Relaxed structures from a DFT study of Si at the coincidence interface of Mo(001) with TiN(001)

They can include metastable forms and reference structures, such as a clean host or a free molecule. Learned potentials proposed many of the starting structures, and made any amorphous part.

A periodic cell (Mo74N36SiTi36), relaxed in r2SCAN with the first 26 atoms held:
147
Lattice="6.3013 6.3013 0 -6.3013 6.3013 0 -0.3913 -0.3913 23.6406" pbc="T T T"
Ti 0.128 2.231 19.224
N -2.032 6.373 19.151
Ti 2.118 4.221 19.257
N -4.114 4.291 19.339
Ti 0.077 6.375 19.267
Ti -2.03 8.482 19.267
Ti 2.101 8.51 19.252
Ti 0.106 10.506 19.252
Ti -2.035 4.213 19.351
N 0.045 4.298 19.352
N 4.235 4.281 19.358
N 2.178 6.338 19.358
Ti -4.191 6.37 19.351
Ti 4.269 6.372 19.354
N 0.043 8.448 19.354
N -4.107 8.45 19.352
N 0.029 0.049 19.465
N -2.054 2.132 19.465
Mo -3.588 4.816 21.495
Mo -0.289 4.812 21.5
Mo 2.977 5.08 21.509
Mo -3.592 8.115 21.5
Mo -0.277 8.128 21.508
Mo -0.518 1.585 21.584
Mo 3.044 7.966 21.555
Mo -0.438 11.449 21.555
Mo 0.068 2.12 0.97
Mo 3.194 5.247 0.954
Mo -3.09 5.269 0.955
Mo 0.055 5.271 0.952
Mo -3.079 8.407 0.952
Mo 0.046 8.399 0.954
Mo 3.185 8.418 0.974
Mo 0.063 11.542 0.973
Mo -1.525 3.67 2.493
Mo 1.634 3.663 2.483
Mo -4.664 6.809 2.497
Mo -1.518 6.815 2.477
Mo 1.621 6.81 2.495
Mo 4.777 6.808 2.544
Mo -1.52 9.955 2.496
Mo 1.625 9.962 2.506
Mo 0.056 2.063 4.07
Mo -3.096 5.214 4.087
Mo 0.054 5.221 4.088
Mo 3.203 5.211 4.087
Mo -3.084 8.364 4.093
Mo 0.053 8.365 4.108
Mo 3.19 8.364 4.101
Mo 0.054 11.507 4.102
Mo -1.531 3.609 5.605
Mo 1.639 3.611 5.603
Mo -4.661 6.761 5.62
Mo -1.518 6.756 5.642
Mo 1.627 6.755 5.646
Mo 4.764 6.758 5.637
Mo -1.516 9.922 5.658
Mo 1.623 9.921 5.661
Mo 0.054 1.986 7.12
Mo -3.083 5.191 7.199
Mo 0.054 5.154 7.195
Mo 3.191 5.186 7.198
Mo -3.017 8.305 7.225
Mo 0.052 8.304 7.236
Mo 3.127 8.305 7.226
Mo 0.054 11.456 7.233
Mo -1.544 3.375 8.614
Mo 1.653 3.375 8.612
Mo -4.772 6.86 8.72
Mo 4.884 6.859 8.726
Mo -1.685 10.102 8.811
Mo 1.8 10.108 8.806
Mo 1.656 6.549 8.857
Mo -1.544 6.552 8.857
Si 0.056 4.613 9.921
Mo 0.062 8.716 9.931
Mo 0.051 1.977 10.558
Mo -2.587 8.366 10.712
Mo 2.692 8.364 10.723
Mo 0.06 11.178 10.792
Mo -2.209 4.424 10.973
Mo 2.325 4.425 10.97
Mo -4.004 6.242 11.025
Mo 4.116 6.245 11.031
Mo 0.057 6.625 11.1
Ti 0.061 4.296 12.834
N 0.055 2.207 12.882
N -2.077 8.514 12.903
N 2.194 8.512 12.921
Ti 0.062 8.587 12.88
N 0.056 10.657 12.891
Ti 0.056 0.151 13.008
Ti -1.994 2.206 12.969
Ti 2.106 2.21 12.972
Ti -4.168 4.246 13.022
N -2.035 4.305 13.012
N 2.15 4.305 13.019
Ti -2.016 6.449 13.034
Ti 2.134 6.447 13.039
Ti -2.02 10.549 13.016
N -4.147 6.403 13.057
N 0.059 6.431 13.119
N 4.263 6.403 13.07
Ti -2.024 4.292 15.046
N 0.058 0.091 15.108
N -2.044 2.196 15.092
Ti 0.058 2.204 15.125
N 2.159 2.195 15.078
N -4.132 4.295 15.09
N 0.056 4.291 15.058
Ti 2.14 4.296 15.066
N 4.251 4.295 15.088
Ti -4.156 6.395 15.081
N -2.048 6.393 15.083
Ti 0.061 6.403 15.097
N 2.163 6.395 15.11
Ti 4.268 6.396 15.102
Ti -2.042 8.496 15.066
N 0.059 8.509 15.055
Ti 2.158 8.492 15.088
Ti 0.056 10.593 15.063
N 0.056 2.178 17.19
Ti -4.121 4.296 17.199
N -2.041 4.264 17.208
Ti 0.038 4.29 17.228
N 2.155 4.278 17.186
Ti 4.255 4.307 17.216
N -4.157 6.378 17.22
Ti -2.059 6.366 17.207
N 0.065 6.379 17.204
Ti 2.196 6.376 17.234
N 4.264 6.383 17.238
Ti -4.125 8.462 17.205
N -2.043 8.487 17.194
Ti 0.045 8.473 17.204
N 2.162 8.48 17.195
N 0.058 10.583 17.188
Ti 0.037 0.075 17.256
Ti -2.045 2.16 17.255
Mo -1.913 6.466 22.93
Mo -1.91 3.344 23.013
Mo 1.237 3.318 22.972
Mo -5.037 6.47 23.013
Mo 1.221 6.471 22.972
Mo -1.909 9.602 22.973
Mo 1.233 9.609 22.984
Mo 4.381 6.462 23.16

A periodic cell (Mo73N36SiTi36), relaxed in r2SCAN with the first 26 atoms held:
146
Lattice="6.3013 6.3013 0 -6.3013 6.3013 0 -0.3913 -0.3913 23.6406" pbc="T T T"
Ti 0.128 2.231 19.224
N -2.032 6.373 19.151
Ti 2.118 4.221 19.257
N -4.114 4.291 19.339
Ti 0.077 6.375 19.267
Ti -2.03 8.482 19.267
Ti 2.101 8.51 19.252
Ti 0.106 10.506 19.252
Ti -2.035 4.213 19.351
N 0.045 4.298 19.352
N 4.235 4.281 19.358
N 2.178 6.338 19.358
Ti -4.191 6.37 19.351
Ti 4.269 6.372 19.354
N 0.043 8.448 19.354
N -4.107 8.45 19.352
N 0.029 0.049 19.465
N -2.054 2.132 19.465
Mo -3.588 4.816 21.495
Mo -0.289 4.812 21.5
Mo 2.977 5.08 21.509
Mo -3.592 8.115 21.5
Mo -0.277 8.128 21.508
Mo -0.518 1.585 21.584
Mo 3.044 7.966 21.555
Mo -0.438 11.449 21.555
Mo 0.098 2.138 1.003
Mo -3.058 5.286 0.984
Mo 0.088 5.288 0.98
Mo 3.227 5.263 0.991
Mo -3.05 8.426 0.981
Mo 0.078 8.421 0.978
Mo 3.221 8.436 1.004
Mo 0.094 11.564 1.003
Mo -1.474 3.698 2.546
Mo 1.679 3.689 2.534
Mo -1.474 6.842 2.512
Mo 1.671 6.835 2.54
Mo -1.476 9.985 2.541
Mo 1.673 9.99 2.539
Mo -4.618 6.837 2.554
Mo 4.826 6.837 2.59
Mo 0.118 2.1 4.144
Mo -3.032 5.248 4.143
Mo 0.119 5.254 4.139
Mo -3.03 8.402 4.146
Mo 0.116 8.399 4.131
Mo 3.263 8.397 4.147
Mo 3.266 5.245 4.156
Mo 0.114 11.546 4.157
Mo -1.444 3.657 5.701
Mo 1.714 3.666 5.698
Mo -4.595 6.808 5.718
Mo -1.447 6.809 5.691
Mo 1.711 6.807 5.721
Mo 4.85 6.802 5.716
Mo -1.452 9.97 5.732
Mo 1.705 9.965 5.695
Mo 0.134 8.379 7.24
Mo 0.145 2.073 7.256
Mo -2.986 5.205 7.311
Mo 0.144 5.232 7.295
Mo 3.299 5.215 7.342
Mo -2.985 8.36 7.309
Mo 3.285 8.375 7.293
Mo 0.156 11.502 7.313
Mo 1.615 3.502 8.764
Mo -4.553 6.773 8.835
Mo -1.436 6.791 8.799
Mo 5.015 6.906 8.767
Mo 1.732 9.957 8.794
Mo -1.373 3.595 8.858
Mo 1.793 6.725 8.918
Mo -1.51 10.03 8.973
Mo 0.167 8.367 10.089
Mo -2.708 4.922 10.51
Mo 0.062 5.542 10.51
Mo 2.983 8.457 10.509
Mo 0.215 1.994 10.627
Mo -2.742 8.293 10.643
Mo 0.226 11.258 10.649
Mo 2.306 4.388 11
Mo 4.134 6.21 11.006
Si -4.33 6.547 11.343
Ti 0.019 8.503 12.728
N 0.013 6.357 12.801
N -2.096 8.47 12.829
N 2.163 8.504 12.817
N 0.047 10.616 12.848
N 0.006 2.205 12.903
Ti -4.181 4.229 12.921
N -2.101 4.318 12.868
Ti -2.011 6.397 12.913
Ti 2.063 6.458 12.939
Ti -0.022 0.134 13.01
Ti -2.044 2.244 12.951
Ti 2.081 2.239 13.012
Ti -0.023 4.257 12.958
N 2.134 4.296 13.016
N 4.223 6.386 13.021
Ti -1.992 10.511 12.97
N -4.201 6.417 13.135
N -4.165 4.279 15.042
Ti -2.088 4.305 15.037
N 0.026 4.295 15.048
Ti 2.132 4.294 15.049
N -2.061 6.383 15.013
Ti 0.04 6.394 15.03
N 2.133 6.391 15.047
Ti -2.049 8.47 15.023
N 0.04 8.482 14.994
N 0.026 0.077 15.109
N -2.077 2.189 15.061
Ti 0.03 2.187 15.106
N 2.141 2.19 15.094
N 4.242 4.279 15.054
Ti -4.172 6.382 15.1
Ti 4.226 6.387 15.051
Ti 2.125 8.485 15.055
Ti 0.051 10.569 15.051
Ti 0.02 0.068 17.247
Ti -2.058 2.155 17.236
N 0.042 2.175 17.186
Ti -4.133 4.285 17.187
N -2.055 4.26 17.199
Ti 0.024 4.293 17.18
N 2.147 4.277 17.18
Ti 4.249 4.299 17.199
N -4.164 6.371 17.222
Ti -2.055 6.364 17.189
N 0.054 6.376 17.17
Ti 2.176 6.373 17.198
N 4.248 6.378 17.221
Ti -4.134 8.461 17.198
N -2.049 8.48 17.172
Ti 0.036 8.46 17.18
N 2.148 8.473 17.173
N 0.047 10.572 17.175
Mo 1.255 3.329 22.997
Mo -1.894 3.351 23.036
Mo -5.026 6.478 23.036
Mo -1.898 6.475 22.951
Mo 1.238 6.481 22.998
Mo -1.892 9.613 22.996
Mo 1.251 9.619 23.003
Mo 4.397 6.47 23.183

A slab (Mo74N36SiTi36), relaxed in r2SCAN with the first 26 atoms held:
147
Lattice="6.3013 6.3013 0 -6.3013 6.3013 0 0 0 35.49" pbc="T T F"
Ti 0.128 2.231 12.841
N -2.032 6.373 12.768
Ti 2.118 4.221 12.874
Ti 0.077 6.375 12.884
Ti -2.03 8.482 12.884
Ti 2.101 8.51 12.869
Ti 0.106 10.506 12.869
Ti -2.035 4.213 12.968
N -4.114 4.291 12.956
N 0.045 4.298 12.969
N 4.235 4.281 12.975
N 2.178 6.338 12.975
Ti -4.191 6.37 12.968
Ti 4.269 6.372 12.971
N 0.043 8.448 12.971
N -4.107 8.45 12.969
N 0.029 0.049 13.082
N -2.054 2.132 13.082
Mo -3.588 4.816 15.112
Mo -0.289 4.812 15.117
Mo 2.977 5.08 15.126
Mo -3.592 8.115 15.117
Mo -0.277 8.128 15.126
Mo -0.518 1.585 15.201
Mo 3.044 7.966 15.172
Mo -0.438 11.449 15.172
N 0.051 2.156 6.526
N -2.043 4.259 6.495
N 2.16 4.265 6.509
N -4.147 6.363 6.495
N 0.057 6.362 6.499
N 4.257 6.362 6.512
N -2.044 8.463 6.498
N 2.162 8.459 6.517
N 0.053 10.567 6.518
Ti 0.056 0.06 6.684
Ti -2.044 2.16 6.684
Ti 2.158 2.159 6.675
Ti -4.143 4.262 6.677
Ti 0.054 4.263 6.675
Ti 4.257 4.26 6.679
Ti -2.045 6.362 6.653
Ti 2.159 6.359 6.679
Ti 0.056 8.459 6.673
N -2.045 6.361 8.646
N 0.056 0.06 8.691
N -2.043 2.16 8.691
Ti 0.06 2.164 8.718
N 2.158 2.157 8.674
N -4.142 4.264 8.68
Ti -2.045 4.257 8.668
N 0.053 4.263 8.674
Ti 2.15 4.254 8.691
N 4.259 4.261 8.679
Ti -4.149 6.361 8.668
Ti 0.061 6.362 8.677
N 2.158 6.363 8.679
Ti 4.259 6.363 8.692
Ti -2.043 8.466 8.677
N 0.055 8.46 8.669
Ti 2.152 8.468 8.702
Ti 0.063 10.557 8.702
Ti 0.04 0.058 10.832
Ti -2.046 2.144 10.833
N 0.057 2.162 10.809
N -2.043 4.249 10.831
Ti -4.121 4.285 10.79
Ti 0.037 4.279 10.782
N 2.156 4.259 10.807
Ti 4.254 4.294 10.809
Ti -2.058 6.348 10.799
N -4.156 6.362 10.831
N 0.064 6.363 10.81
Ti 2.19 6.358 10.807
Ti -4.126 8.443 10.781
N -2.042 8.47 10.81
Ti 0.047 8.452 10.77
N 2.159 8.463 10.813
N 0.058 10.563 10.813
N 4.263 6.367 10.853
Mo 1.242 3.348 16.613
Mo -1.913 6.492 16.564
Mo 1.224 6.5 16.613
Mo -1.906 9.63 16.61
Mo 1.233 9.639 16.624
Mo -1.909 3.367 16.651
Mo -5.039 6.497 16.652
Mo 4.384 6.488 16.806
Mo -3.481 4.925 18.235
Mo -0.337 4.93 18.23
Mo 2.803 4.906 18.234
Mo -3.474 8.068 18.232
Mo -0.343 8.062 18.229
Mo 2.797 8.079 18.248
Mo -0.324 1.779 18.258
Mo -0.326 11.202 18.251
Mo 1.241 3.347 19.792
Mo -1.91 3.355 19.8
Mo -5.053 6.495 19.799
Mo -1.91 6.498 19.768
Mo 1.232 6.494 19.794
Mo -1.913 9.639 19.785
Mo 1.239 9.646 19.806
Mo 4.391 6.496 19.853
Mo -0.336 1.771 21.395
Mo -3.482 4.918 21.382
Mo -0.335 4.92 21.381
Mo 2.814 4.916 21.386
Mo -3.483 8.069 21.386
Mo -0.338 8.068 21.376
Mo 2.814 8.07 21.386
Mo -0.336 11.218 21.391
Mo 1.241 3.353 22.945
Mo -1.91 6.496 22.948
Mo -1.913 9.648 22.946
Mo -1.908 3.345 22.951
Mo -5.063 6.498 22.951
Mo 1.242 6.504 22.973
Mo 4.39 6.497 22.974
Mo 1.24 9.646 22.979
Mo -0.354 1.771 24.537
Mo -3.482 4.905 24.531
Mo -0.349 4.92 24.53
Mo 2.828 4.916 24.529
Mo -3.463 8.069 24.538
Mo -0.338 8.078 24.519
Mo 2.815 8.079 24.52
Mo -0.337 11.205 24.531
Mo -1.929 3.348 26.12
Mo 1.242 3.347 26.071
Mo -5.06 6.482 26.074
Mo -1.92 6.512 26.133
Mo 1.24 6.507 26.114
Mo 4.4 6.513 26.138
Mo -1.891 9.647 26.118
Mo 1.24 9.639 26.179
Mo 2.828 4.849 27.615
Mo -0.352 4.856 27.616
Mo -3.507 4.994 27.587
Mo -0.371 7.997 27.581
Mo 2.839 8.002 27.581
Mo -0.309 11.3 27.588
Mo -0.265 1.779 27.666
Mo -3.551 8.076 27.665
Si 1.24 6.41 28.824
Mo 1.24 3.444 28.993
Mo -5.062 6.55 28.972

A slab (Mo73N36SiTi36), relaxed in r2SCAN with the first 26 atoms held:
146
Lattice="6.3013 6.3013 0 -6.3013 6.3013 0 0 0 35.49" pbc="T T F"
Ti 0.128 2.231 12.841
N -2.032 6.373 12.768
Ti 2.118 4.221 12.874
Ti 0.077 6.375 12.884
Ti -2.03 8.482 12.884
Ti 2.101 8.51 12.869
Ti 0.106 10.506 12.869
Ti -2.035 4.213 12.968
N -4.114 4.291 12.956
N 0.045 4.298 12.969
N 4.235 4.281 12.975
N 2.178 6.338 12.975
Ti -4.191 6.37 12.968
Ti 4.269 6.372 12.971
N 0.043 8.448 12.971
N -4.107 8.45 12.969
N 0.029 0.049 13.082
N -2.054 2.132 13.082
Mo -3.588 4.816 15.112
Mo -0.289 4.812 15.117
Mo 2.977 5.08 15.126
Mo -3.592 8.115 15.117
Mo -0.277 8.128 15.126
Mo -0.518 1.585 15.201
Mo 3.044 7.966 15.172
Mo -0.438 11.449 15.172
N 0.051 2.156 6.526
N -2.043 4.259 6.495
N 2.16 4.264 6.509
N -4.146 6.362 6.495
N 0.057 6.361 6.499
N 4.257 6.362 6.512
N -2.044 8.463 6.498
N 2.162 8.458 6.517
N 0.053 10.567 6.517
Ti 0.056 0.059 6.684
Ti -2.045 2.161 6.684
Ti 2.158 2.158 6.675
Ti -4.143 4.262 6.677
Ti 0.055 4.262 6.675
Ti 4.256 4.261 6.679
Ti -2.045 6.361 6.652
Ti 2.158 6.36 6.679
Ti 0.055 8.46 6.673
N -2.045 6.361 8.646
N 0.056 0.06 8.691
N -2.043 2.16 8.691
Ti 0.06 2.164 8.717
N 2.158 2.157 8.674
N -4.142 4.264 8.68
Ti -2.045 4.257 8.668
N 0.053 4.262 8.674
Ti 2.15 4.254 8.69
N 4.259 4.261 8.678
Ti -4.149 6.361 8.668
Ti 0.061 6.362 8.676
N 2.157 6.362 8.679
Ti 4.259 6.363 8.692
Ti -2.043 8.465 8.676
N 0.055 8.46 8.669
Ti 2.151 8.468 8.702
Ti 0.063 10.557 8.701
Ti 0.039 0.058 10.831
Ti -2.046 2.143 10.833
N 0.057 2.162 10.809
N -2.043 4.249 10.832
Ti -4.121 4.285 10.791
Ti 0.037 4.279 10.782
N 2.155 4.259 10.808
Ti 4.254 4.294 10.808
Ti -2.058 6.348 10.799
N -4.156 6.362 10.831
N 0.064 6.363 10.81
Ti 2.19 6.358 10.807
Ti -4.126 8.443 10.782
N -2.042 8.47 10.81
Ti 0.046 8.452 10.77
N 2.158 8.463 10.813
N 0.058 10.563 10.813
N 4.263 6.367 10.853
Mo 1.241 3.346 16.614
Mo -1.915 6.49 16.565
Mo 1.223 6.498 16.614
Mo -1.908 9.628 16.614
Mo 1.231 9.636 16.626
Mo -1.91 3.365 16.655
Mo -5.041 6.496 16.655
Mo 4.382 6.486 16.808
Mo -3.482 4.924 18.234
Mo -0.339 4.93 18.23
Mo 2.8 4.907 18.235
Mo -3.477 8.069 18.23
Mo -0.345 8.061 18.228
Mo 2.793 8.079 18.248
Mo -0.328 11.201 18.249
Mo -0.327 1.779 18.257
Mo 1.237 3.342 19.794
Mo -1.914 3.35 19.806
Mo -5.057 6.492 19.808
Mo -1.913 6.493 19.769
Mo 1.229 6.49 19.795
Mo -1.918 9.635 19.793
Mo 1.235 9.642 19.809
Mo 4.387 6.49 19.854
Mo -0.338 1.768 21.388
Mo -3.49 4.918 21.379
Mo -0.34 4.92 21.382
Mo 2.81 4.915 21.387
Mo -3.489 8.068 21.378
Mo -0.343 8.067 21.375
Mo 2.812 8.069 21.384
Mo -0.337 11.217 21.386
Mo 1.235 3.339 22.943
Mo -1.916 6.49 22.947
Mo -1.917 3.338 22.962
Mo -5.068 6.484 22.972
Mo 1.236 6.495 22.977
Mo 4.386 6.491 22.974
Mo -1.914 9.641 22.958
Mo 1.235 9.638 22.984
Mo -0.356 1.769 24.526
Mo -3.488 4.899 24.522
Mo -0.35 4.936 24.533
Mo 2.817 4.932 24.532
Mo -3.473 8.068 24.526
Mo -0.332 8.072 24.518
Mo 2.799 8.074 24.518
Mo -0.342 11.199 24.522
Mo -1.935 3.329 26.123
Mo 1.234 3.354 26.065
Mo -5.066 6.474 26.119
Mo -1.901 6.481 26.125
Mo 4.369 6.481 26.133
Mo -1.897 9.629 26.121
Mo 1.234 6.516 26.176
Mo 1.236 9.645 26.193
Mo -0.488 8.022 27.536
Mo 2.945 8.036 27.531
Mo -0.327 1.835 27.611
Mo -0.266 4.847 27.603
Mo 2.732 4.833 27.603
Mo -3.48 5.012 27.578
Mo -3.498 8.133 27.613
Mo -0.347 11.307 27.578
Si -5.066 6.563 28.85
Mo 1.234 3.256 28.987

A slab (Mo73N36SiTi36), relaxed in r2SCAN with the first 26 atoms held:
146
Lattice="6.3013 6.3013 0 -6.3013 6.3013 0 0 0 35.49" pbc="T T F"
Ti 0.128 2.231 12.841
N -2.032 6.373 12.768
Ti 2.118 4.221 12.874
Ti 0.077 6.375 12.884
Ti -2.03 8.482 12.884
Ti 2.101 8.51 12.869
Ti 0.106 10.506 12.869
Ti -2.035 4.213 12.968
N -4.114 4.291 12.956
N 0.045 4.298 12.969
N 4.235 4.281 12.975
N 2.178 6.338 12.975
Ti -4.191 6.37 12.968
Ti 4.269 6.372 12.971
N 0.043 8.448 12.971
N -4.107 8.45 12.969
N 0.029 0.049 13.082
N -2.054 2.132 13.082
Mo -3.588 4.816 15.112
Mo -0.289 4.812 15.117
Mo 2.977 5.08 15.126
Mo -3.592 8.115 15.117
Mo -0.277 8.128 15.126
Mo -0.518 1.585 15.201
Mo 3.044 7.966 15.172
Mo -0.438 11.449 15.172
N 0.051 2.156 6.526
N -2.043 4.259 6.495
N 2.16 4.264 6.509
N -4.146 6.362 6.495
N 0.057 6.362 6.499
N 4.257 6.362 6.512
N -2.044 8.463 6.498
N 2.162 8.458 6.517
N 0.053 10.567 6.517
Ti 0.056 0.059 6.684
Ti -2.044 2.161 6.684
Ti 2.157 2.159 6.675
Ti -4.143 4.262 6.677
Ti 0.054 4.263 6.675
Ti 4.256 4.26 6.678
Ti -2.045 6.362 6.652
Ti 2.158 6.36 6.679
Ti 0.056 8.46 6.673
N -2.045 6.361 8.646
N 0.056 0.06 8.691
N -2.043 2.16 8.691
Ti 0.06 2.164 8.718
N 2.158 2.157 8.674
N -4.142 4.264 8.68
Ti -2.045 4.257 8.668
N 0.053 4.263 8.674
Ti 2.15 4.254 8.69
N 4.259 4.261 8.679
Ti -4.149 6.361 8.668
Ti 0.061 6.362 8.676
N 2.158 6.363 8.679
Ti 4.259 6.363 8.691
Ti -2.043 8.465 8.676
N 0.055 8.46 8.669
Ti 2.151 8.468 8.702
Ti 0.062 10.557 8.701
Ti 0.039 0.058 10.831
Ti -2.046 2.144 10.833
N 0.057 2.162 10.809
N -2.044 4.249 10.831
Ti -4.121 4.285 10.79
Ti 0.038 4.279 10.782
N 2.156 4.259 10.807
Ti 4.254 4.294 10.809
Ti -2.057 6.348 10.799
N -4.156 6.362 10.831
N 0.064 6.363 10.81
Ti 2.19 6.358 10.807
Ti -4.126 8.443 10.781
N -2.042 8.47 10.81
Ti 0.047 8.452 10.769
N 2.159 8.463 10.813
N 0.058 10.563 10.813
N 4.263 6.367 10.853
Mo 1.244 3.348 16.613
Mo -1.911 6.492 16.561
Mo 1.225 6.499 16.61
Mo -1.904 9.628 16.607
Mo 1.234 9.638 16.621
Mo -1.907 3.366 16.652
Mo -5.039 6.496 16.651
Mo 4.385 6.488 16.805
Mo -3.477 4.927 18.235
Mo -0.334 4.931 18.227
Mo 2.804 4.907 18.233
Mo -3.473 8.069 18.228
Mo -0.339 8.062 18.234
Mo 2.801 8.08 18.245
Mo -0.324 11.204 18.248
Mo -0.322 1.78 18.257
Mo 1.244 3.344 19.791
Mo -1.907 3.354 19.8
Mo -5.051 6.495 19.797
Mo -1.907 6.497 19.762
Mo 1.236 6.493 19.79
Mo -1.91 9.638 19.781
Mo 1.242 9.646 19.799
Mo 4.394 6.493 19.852
Mo -0.334 1.772 21.392
Mo -3.48 4.92 21.385
Mo -0.333 4.924 21.379
Mo 2.817 4.917 21.387
Mo -3.479 8.07 21.38
Mo -0.332 8.07 21.4
Mo 2.819 8.071 21.38
Mo -0.331 11.217 21.389
Mo 1.243 3.348 22.947
Mo -5.06 6.492 22.948
Mo -1.909 6.495 22.934
Mo -1.909 9.647 22.94
Mo -1.912 3.344 22.958
Mo 1.243 6.499 22.969
Mo 4.391 6.495 22.974
Mo 1.241 9.642 22.971
Mo -0.352 1.771 24.532
Mo -3.48 4.907 24.513
Mo -0.34 4.931 24.517
Mo 2.818 4.933 24.513
Mo -3.462 8.071 24.516
Mo 2.815 8.071 24.498
Mo -0.339 11.211 24.518
Mo -0.324 8.07 24.559
Mo 1.245 3.347 26.079
Mo -5.057 6.491 26.078
Mo -1.929 6.468 26.096
Mo 1.264 6.48 26.142
Mo -1.928 9.674 26.096
Mo 1.266 9.661 26.143
Mo -1.917 3.335 26.163
Mo 4.384 6.507 26.164
Si -0.381 8.07 27.379
Mo 2.915 8.071 27.517
Mo -0.249 1.776 27.636
Mo 2.76 4.818 27.598
Mo -0.286 4.862 27.601
Mo -3.535 5.017 27.601
Mo -0.282 11.286 27.602
Mo -3.536 8.067 27.675
Mo 1.252 3.361 28.979
Mo -5.041 6.484 28.976

A slab (Mo74N36SiTi36), relaxed in r2SCAN with the first 26 atoms held:
147
Lattice="6.3013 6.3013 0 -6.3013 6.3013 0 0 0 35.49" pbc="T T F"
Ti 0.128 2.231 12.841
N -2.032 6.373 12.768
Ti 2.118 4.221 12.874
Ti 0.077 6.375 12.884
Ti -2.03 8.482 12.884
Ti 2.101 8.51 12.869
Ti 0.106 10.506 12.869
Ti -2.035 4.213 12.968
N -4.114 4.291 12.956
N 0.045 4.298 12.969
N 4.235 4.281 12.975
N 2.178 6.338 12.975
Ti -4.191 6.37 12.968
Ti 4.269 6.372 12.971
N 0.043 8.448 12.971
N -4.107 8.45 12.969
N 0.029 0.049 13.082
N -2.054 2.132 13.082
Mo -3.588 4.816 15.112
Mo -0.289 4.812 15.117
Mo 2.977 5.08 15.126
Mo -3.592 8.115 15.117
Mo -0.277 8.128 15.126
Mo -0.518 1.585 15.201
Mo 3.044 7.966 15.172
Mo -0.438 11.449 15.172
Si 0.05 2.153 4.869
N -2.062 4.274 6.541
N -4.131 6.344 6.541
N 0.056 6.358 6.495
N -2.047 8.461 6.495
N 2.16 8.456 6.515
N 0.051 10.565 6.516
Ti -2.097 2.153 6.59
Ti 0.049 4.309 6.593
N 2.174 4.278 6.554
Ti -6.252 6.308 6.59
N 4.24 6.344 6.552
Ti -4.097 8.455 6.593
N 0.052 2.156 6.678
Ti -4.14 4.264 6.682
Ti 4.248 4.261 6.684
Ti -2.048 6.358 6.66
Ti 2.157 6.352 6.684
Ti 0.052 8.457 6.681
N 0.055 0.054 8.667
N -2.05 2.16 8.666
Ti 0.052 2.157 8.666
Ti -2.037 4.247 8.677
Ti 2.138 4.242 8.698
N -4.142 4.264 8.68
N 0.053 4.263 8.653
N 4.255 4.261 8.681
Ti -4.159 6.369 8.677
N -2.048 6.358 8.651
Ti 0.058 6.365 8.685
N 2.157 6.359 8.681
Ti 4.267 6.371 8.698
N -4.143 8.458 8.653
Ti -2.04 8.464 8.685
N 0.058 8.463 8.673
Ti 2.153 8.466 8.712
Ti 0.06 10.558 8.711
N 0.057 2.161 10.788
N -2.043 4.247 10.835
Ti -4.119 4.286 10.789
Ti 0.036 4.274 10.804
N 2.155 4.258 10.81
Ti 4.253 4.297 10.809
Ti -2.057 6.348 10.798
N -4.158 6.362 10.834
N 0.065 6.359 10.812
Ti 2.193 6.357 10.808
Ti -4.131 8.441 10.803
Ti 0.043 8.448 10.752
N -2.047 8.471 10.812
N 2.162 8.463 10.814
N 0.058 10.566 10.813
Ti 0.037 0.067 10.859
Ti -2.037 2.14 10.86
N 4.264 6.368 10.856
Mo 1.241 3.347 16.616
Mo -1.914 6.49 16.563
Mo 1.223 6.498 16.614
Mo -1.907 9.628 16.611
Mo 1.231 9.637 16.625
Mo -1.91 3.365 16.652
Mo -5.041 6.495 16.652
Mo 4.382 6.486 16.804
Mo -3.482 4.924 18.234
Mo -0.34 4.931 18.23
Mo 2.801 4.906 18.232
Mo -3.476 8.067 18.232
Mo -0.344 8.061 18.227
Mo 2.793 8.078 18.247
Mo -0.326 1.779 18.258
Mo -0.328 11.2 18.251
Mo 1.238 3.343 19.793
Mo -1.913 3.352 19.804
Mo -5.056 6.492 19.8
Mo -1.914 6.494 19.769
Mo 1.23 6.491 19.797
Mo -1.916 9.636 19.788
Mo 1.236 9.643 19.807
Mo 4.389 6.492 19.853
Mo -0.338 1.769 21.393
Mo -3.488 4.918 21.382
Mo -0.338 4.92 21.38
Mo 2.81 4.916 21.384
Mo -3.488 8.068 21.384
Mo -0.342 8.067 21.375
Mo 2.813 8.069 21.384
Mo -0.337 11.217 21.391
Mo 1.237 3.345 22.943
Mo -5.066 6.492 22.945
Mo -1.916 3.341 22.96
Mo -1.913 6.492 22.95
Mo 1.238 6.496 22.977
Mo 4.386 6.492 22.975
Mo -1.914 9.644 22.954
Mo 1.236 9.641 22.979
Mo -0.36 1.769 24.528
Mo -3.486 4.903 24.528
Mo -0.343 4.935 24.527
Mo 2.812 4.931 24.525
Mo -3.466 8.067 24.528
Mo -0.33 8.067 24.511
Mo 2.8 8.069 24.512
Mo -0.341 11.203 24.527
Mo -1.936 3.333 26.142
Mo 1.237 3.353 26.066
Mo -5.065 6.482 26.066
Mo -1.895 6.502 26.139
Mo 4.364 6.503 26.143
Mo -1.892 9.633 26.137
Mo 1.235 6.511 26.177
Mo 1.236 9.626 26.178
Mo -0.469 8.067 27.526
Mo 2.929 8.069 27.524
Mo -0.25 1.771 27.65
Mo -0.272 4.828 27.593
Mo 2.741 4.816 27.594
Mo -3.557 5.012 27.595
Mo -3.575 8.067 27.648
Mo -0.271 11.316 27.596
Mo 1.234 3.358 28.992
Mo -5.065 6.48 28.99
